Relaxed structures: CuAu(101) on Mg-ended KMgF3(001) (cubic perovskite structure)

The metal film is strained to fit the substrate, and the learned potential PET-MAD placed it. DFT then relaxed the substrate's upper half and the film's two nearest planes, with the rest of the film rigid.

The substrate's slab alone (45 F, 15 K and 15 Mg atoms), relaxed in r2SCAN+rVV10:
75
Lattice="3.9621 3.9621 0 -11.8864 7.9243 0 0 0 30.385" pbc="T T F"
F -1.981 1.981 5.5
F 1.981 1.981 5.5
F -5.943 5.943 5.5
F -1.981 5.943 5.5
F -5.943 9.905 5.5
K 0 0 5.567
K -3.962 3.962 5.567
K 0.001 3.962 5.567
K -7.924 7.924 5.567
K -3.962 7.924 5.567
Mg -1.981 1.981 7.466
F 0 1.981 7.494
Mg 1.981 1.981 7.466
F -5.943 3.962 7.494
F -1.981 3.962 7.494
F 1.981 3.962 7.494
F -7.924 5.943 7.494
Mg -5.943 5.943 7.466
F -3.962 5.943 7.494
Mg -1.981 5.943 7.466
F 0 5.943 7.494
F -9.905 7.924 7.494
F -5.943 7.924 7.494
F -7.924 9.905 7.494
Mg -5.943 9.905 7.466
K 0 0 9.465
F -1.981 1.981 9.465
F 1.981 1.981 9.465
K -3.962 3.962 9.465
K 0 3.962 9.465
F -5.943 5.943 9.465
F -1.981 5.943 9.465
K -7.924 7.924 9.465
K -3.962 7.924 9.465
F -5.943 9.905 9.465
Mg -1.981 1.981 11.44
Mg 1.981 1.981 11.44
Mg -5.943 5.943 11.44
Mg -1.981 5.943 11.44
Mg -5.943 9.905 11.44
F 0 1.981 11.457
F -5.943 3.962 11.457
F -1.981 3.962 11.457
F 1.981 3.962 11.457
F -7.924 5.943 11.457
F -3.962 5.943 11.457
F 0 5.943 11.457
F -9.905 7.924 11.457
F -5.943 7.924 11.457
F -7.924 9.905 11.457
F -1.981 1.981 13.423
F 1.981 1.981 13.423
F -5.943 5.943 13.423
F -1.981 5.943 13.423
F -5.943 9.905 13.423
K 0 0 13.481
K -3.962 3.962 13.481
K 0 3.962 13.481
K -7.924 7.924 13.481
K -3.962 7.924 13.481
Mg -1.981 1.981 15.359
Mg 1.981 1.981 15.359
Mg -5.943 5.943 15.359
Mg -1.981 5.943 15.359
Mg -5.943 9.905 15.359
F 0 1.981 15.472
F -5.943 3.962 15.472
F -1.981 3.962 15.472
F 1.981 3.962 15.472
F -7.924 5.943 15.472
F -3.962 5.943 15.472
F 0 5.943 15.472
F -9.905 7.924 15.472
F -5.943 7.924 15.472
F -7.924 9.905 15.472

The strained film alone (24 Au and 24 Cu atoms), relaxed in r2SCAN+rVV10:
48
Lattice="3.9621 3.9621 0 -11.8864 7.9243 0 0 0 30.385" pbc="T T F"
Au -1.066 3.781 17.703
Au -6.349 5.101 17.703
Au 0.915 5.762 17.703
Au -4.367 7.083 17.703
Au -9.65 8.403 17.703
Au -7.669 10.384 17.703
Cu -0.364 1.098 17.785
Cu 1.617 3.079 17.785
Cu -3.666 4.399 17.785
Cu -1.685 6.38 17.785
Cu -6.968 7.701 17.785
Cu -4.987 9.682 17.785
Cu -2.415 3.151 19.921
Cu -0.434 5.132 19.921
Cu -5.717 6.452 19.921
Cu -11 7.773 19.921
Cu -3.736 8.433 19.921
Cu -9.019 9.754 19.921
Au 0.22 2.493 19.963
Au -5.063 3.814 19.963
Au 2.201 4.474 19.963
Au -3.082 5.795 19.963
Au -8.365 7.116 19.963
Au -6.384 9.097 19.963
Cu -1.1 1.833 22.143
Cu 0.881 3.814 22.143
Au -1.76 4.474 22.143
Cu -4.402 5.134 22.143
Au -7.043 5.795 22.143
Au 0.221 6.455 22.143
Cu -2.421 7.115 22.143
Au -5.062 7.776 22.143
Cu -7.704 8.436 22.143
Au -10.345 9.097 22.143
Cu -5.723 10.417 22.143
Au -8.364 11.078 22.143
Cu 0.199 0.534 24.359
Cu 2.18 2.515 24.359
Au -0.461 3.175 24.359
Cu -3.103 3.835 24.359
Au -5.744 4.496 24.359
Au 1.52 5.156 24.359
Cu -1.122 5.816 24.359
Au -3.763 6.477 24.359
Cu -6.405 7.137 24.359
Au -9.046 7.797 24.359
Cu -4.423 9.118 24.359
Au -7.065 9.779 24.359
